Relaxed surfaces of Ga2BiTe (P-3m1)

Miller indices refer to the conventional cell with roughly a = 4.3 Å, c = 15.4 Å. A slab's termination, or an adsorbate's site, needn't be the most stable one. Unless it was free, the lattice is the bulk crystal's, which may come from another functional.

A (0001) slab (2 Bi, 4 Ga and 2 Te atoms), relaxed in RPBE:
8
Lattice="4.3014 0 0 -2.1507 3.7251 0 0 0 26.8384" pbc="T T F"
Te 0 2.483 7.029
Ga 2.151 1.242 8.248
Bi 2.151 1.242 11.026
Ga 0 0 12.165
Ga 0 0 14.674
Bi 0 2.483 15.812
Ga 0 2.483 18.591
Te 2.151 1.242 19.81

A (0001) slab with CO added as an adsorbate (6 Bi, 1 C, 12 Ga, 1 O and 6 Te atoms), relaxed in RPBE with the first 18 atoms held:
26
Lattice="0 7.4502 0 -6.4521 3.7251 0 0 0 26.8384" pbc="T T F"
Te -4.301 2.483 5.779
Te 0 2.483 5.779
Te -2.151 6.208 5.779
Ga -2.151 1.242 6.998
Ga -4.301 4.967 6.998
Ga 0 4.967 6.998
Bi -2.151 1.242 9.776
Bi -4.301 4.967 9.776
Bi 0 4.967 9.776
Ga 0 0 10.915
Ga -2.151 3.725 10.915
Ga -4.301 7.45 10.915
Ga 0 0 13.424
Ga -2.151 3.725 13.424
Ga -4.301 7.45 13.424
Bi -4.301 2.483 14.562
Bi 0 2.483 14.562
Bi -2.151 6.208 14.562
Ga -4.301 2.483 17.338
Ga 0 2.485 17.337
Ga -2.15 6.209 17.337
Te -2.15 1.242 18.554
Te -4.301 4.968 18.552
Te 0 4.967 18.554
C -4.358 5.008 23.259
O -4.013 5.98 23.744

A (0001) slab with CO2H added as an adsorbate (6 Bi, 1 C, 12 Ga, 1 H, 2 O and 6 Te atoms), relaxed in RPBE with the first 18 atoms held:
28
Lattice="0 7.4502 0 -6.4521 3.7251 0 0 0 26.8384" pbc="T T F"
Te -4.301 2.483 5.779
Te 0 2.483 5.779
Te -2.151 6.208 5.779
Ga -2.151 1.242 6.998
Ga -4.301 4.967 6.998
Ga 0 4.967 6.998
Bi -2.151 1.242 9.776
Bi -4.301 4.967 9.776
Bi 0 4.967 9.776
Ga 0 0 10.915
Ga -2.151 3.725 10.915
Ga -4.301 7.45 10.915
Ga 0 0 13.424
Ga -2.151 3.725 13.424
Ga -4.301 7.45 13.424
Bi -4.301 2.483 14.562
Bi 0 2.483 14.562
Bi -2.151 6.208 14.562
Ga -6.447 6.217 17.34
Ga -2.14 6.207 17.34
Te -0.207 4.847 18.738
Te -4.303 5.184 18.699
Te -1.963 8.581 18.698
Ga -4.316 9.924 19.162
C -4.298 9.926 21.258
O -3.193 3.125 21.738
O -5.144 9.429 21.973
H -3.239 3.097 22.719

A (0001) slab with CO2H added as an adsorbate (6 Bi, 1 C, 12 Ga, 1 H, 2 O and 6 Te atoms), relaxed in RPBE with the first 18 atoms held:
28
Lattice="0 7.4502 0 -6.4521 3.7251 0 0 0 26.8384" pbc="T T F"
Te -4.301 2.483 5.779
Te 0 2.483 5.779
Te -2.151 6.208 5.779
Ga -2.151 1.242 6.998
Ga -4.301 4.967 6.998
Ga 0 4.967 6.998
Bi -2.151 1.242 9.776
Bi -4.301 4.967 9.776
Bi 0 4.967 9.776
Ga 0 0 10.915
Ga -2.151 3.725 10.915
Ga -4.301 7.45 10.915
Ga 0 0 13.424
Ga -2.151 3.725 13.424
Ga -4.301 7.45 13.424
Bi -4.301 2.483 14.562
Bi 0 2.483 14.562
Bi -2.151 6.208 14.562
Ga -2.085 6.329 17.338
Ga -4.304 2.556 17.399
Ga -0.082 2.605 17.369
Te -2.118 1.275 18.623
Te -0.073 5.022 18.631
Te -4.28 5.164 18.669
H -2.26 5.507 20.823
C -4.065 6.164 20.879
O -4.997 6.681 21.42
O -2.876 5.922 21.463

A (0001) slab (6 Bi, 12 Ga and 6 Te atoms), relaxed in RPBE with the first 18 atoms held:
24
Lattice="0 7.4502 0 -6.4521 3.7251 0 0 0 26.8384" pbc="T T F"
Te -4.301 2.483 5.779
Te 0 2.483 5.779
Te -2.151 6.208 5.779
Ga -2.151 1.242 6.998
Ga -4.301 4.967 6.998
Ga 0 4.967 6.998
Bi -2.151 1.242 9.776
Bi -4.301 4.967 9.776
Bi 0 4.967 9.776
Ga 0 0 10.915
Ga -2.151 3.725 10.915
Ga -4.301 7.45 10.915
Ga 0 0 13.424
Ga -2.151 3.725 13.424
Ga -4.301 7.45 13.424
Bi -4.301 2.483 14.562
Bi 0 2.483 14.562
Bi -2.151 6.208 14.562
Ga -4.3 2.483 17.348
Ga -6.451 6.209 17.336
Ga -2.15 6.209 17.336
Te -2.143 1.238 18.558
Te -4.3 4.973 18.559
Te -0.005 4.964 18.558
